Relaxed crystal structures

Mg3Mn5O4(BO3)4 (P1), relaxed in r2SCAN:
{"group": "P1", "cell": {"a": 3.181, "b": 9.274, "c": 9.353, "alpha": 89.96, "beta": 85.64, "gamma": 89.91}, "sites": [["Mg", "1a", 0, 0, 0], ["Mg", "1a", 0.0046, 0.1335, 0.5004], ["Mg", "1a", 0.5145, 0.4991, 0.2908], ["Mn", "1a", 0.0172, 0.3769, 0.0158], ["Mn", "1a", 0.0169, 0.7547, 0.5106], ["Mn", "1a", 0.501, 0.8798, 0.278], ["Mn", "1a", 0.5002, 0.2526, 0.778], ["Mn", "1a", 0.5098, 0.6311, 0.7922], ["B", "1a", 0.5316, 0.1837, 0.234], ["B", "1a", 0.5328, 0.9493, 0.7325], ["B", "1a", 0.9858, 0.6852, 0.0619], ["B", "1a", 0.9871, 0.4465, 0.5546], ["O", "1a", 0.0187, 0.5554, 0.1351], ["O", "1a", 0.0179, 0.5771, 0.6286], ["O", "1a", 0.0307, 0.2052, 0.9125], ["O", "1a", 0.0378, 0.9292, 0.4097], ["O", "1a", 0.4762, 0.4292, 0.8817], ["O", "1a", 0.482, 0.7049, 0.3791], ["O", "1a", 0.4957, 0.0557, 0.1567], ["O", "1a", 0.4976, 0.0768, 0.6552], ["O", "1a", 0.5241, 0.9518, 0.8762], ["O", "1a", 0.5285, 0.1806, 0.3771], ["O", "1a", 0.5656, 0.3141, 0.1593], ["O", "1a", 0.5723, 0.8195, 0.657], ["O", "1a", 0.9524, 0.8154, 0.1351], ["O", "1a", 0.9584, 0.3184, 0.6318], ["O", "1a", 0.9909, 0.4485, 0.4112], ["O", "1a", 0.9903, 0.6862, 0.9179]]}

Na4Mn5O12 (C2/c), relaxed in r2SCAN:
{"group": "C2/c", "cell": {"a": 8.396, "b": 8.436, "c": 13.445, "beta": 104.19}, "sites": [["Na", "4a", 0, 0, 0], ["Na", "4e", 0, 0.8923, 0.25], ["Na", "8f", 0.1818, 0.3562, 0.5769], ["Mn", "4c", 0.25, 0.25, 0], ["Mn", "8f", 0.0916, 0.2759, 0.1676], ["Mn", "8f", 0.1598, 0.4717, 0.8302], ["O", "8f", 0.0396, 0.2605, 0.0286], ["O", "8f", 0.0747, 0.5109, 0.1808], ["O", "8f", 0.1247, 0.0599, 0.181], ["O", "8f", 0.1362, 0.3013, 0.3193], ["O", "8f", 0.1861, 0.2395, 0.8515], ["O", "8f", 0.23, 0.4682, 0.9701]]}

Na4Mn5O12 (C2), relaxed in r2SCAN:
{"group": "C2", "cell": {"a": 11.028, "b": 8.562, "c": 4.937, "beta": 96.92}, "sites": [["Na", "4c", 0.2184, 0.975, 0.0502], ["Na", "4c", 0.2527, 0.1769, 0.5533], ["Mn", "2a", 0, 0.3115, 0], ["Mn", "2a", 0, 0.6608, 0], ["Mn", "2b", 0, 0.4857, 0.5], ["Mn", "2b", 0, 0.1451, 0.5], ["Mn", "2b", 0, 0.8304, 0.5], ["O", "4c", 0.1015, -0.0116, 0.6393], ["O", "4c", 0.0932, 0.1717, 0.2064], ["O", "4c", 0.0916, 0.8021, 0.2072], ["O", "4c", 0.0922, 0.3227, 0.6953], ["O", "4c", 0.0913, 0.65, 0.6953], ["O", "4c", 0.0905, 0.4882, 0.1969]]}

Sm2MnRhO6 (P21/c), relaxed in r2SCAN:
{"group": "P2_1/c", "cell": {"a": 5.395, "b": 5.793, "c": 9.106, "beta": 124.7}, "sites": [["Sm", "4e", 0.2723, 0.0744, 0.7506], ["Mn", "2a", 0, 0, 0], ["Rh", "2d", 0.5, 0, 0.5], ["O", "4e", 0.1357, 0.033, 0.2416], ["O", "4e", 0.2411, 0.6997, 0.0525], ["O", "4e", 0.3574, 0.1942, 0.0491]]}

Sm2MnRhO6 (P-1), relaxed in r2SCAN:
{"group": "P-1", "cell": {"a": 5.397, "b": 5.786, "c": 7.514, "alpha": 89.74, "beta": 88.53, "gamma": 87.3}, "sites": [["Sm", "2i", 0.5145, 0.0732, 0.7505], ["Sm", "2i", 0.9731, 0.5739, 0.7492], ["Mn", "1a", 0, 0, 0], ["Mn", "1h", 0.5, 0.5, 0.5], ["Rh", "1b", 0, 0, 0.5], ["Rh", "1e", 0.5, 0.5, 0], ["O", "2i", 0.8946, 0.0373, 0.2419], ["O", "2i", 0.6067, 0.5301, 0.2572], ["O", "2i", 0.1836, 0.7055, 0.055], ["O", "2i", 0.3054, 0.195, 0.4496], ["O", "2i", 0.3137, 0.2005, 0.0505], ["O", "2i", 0.1967, 0.6891, 0.4509]]}
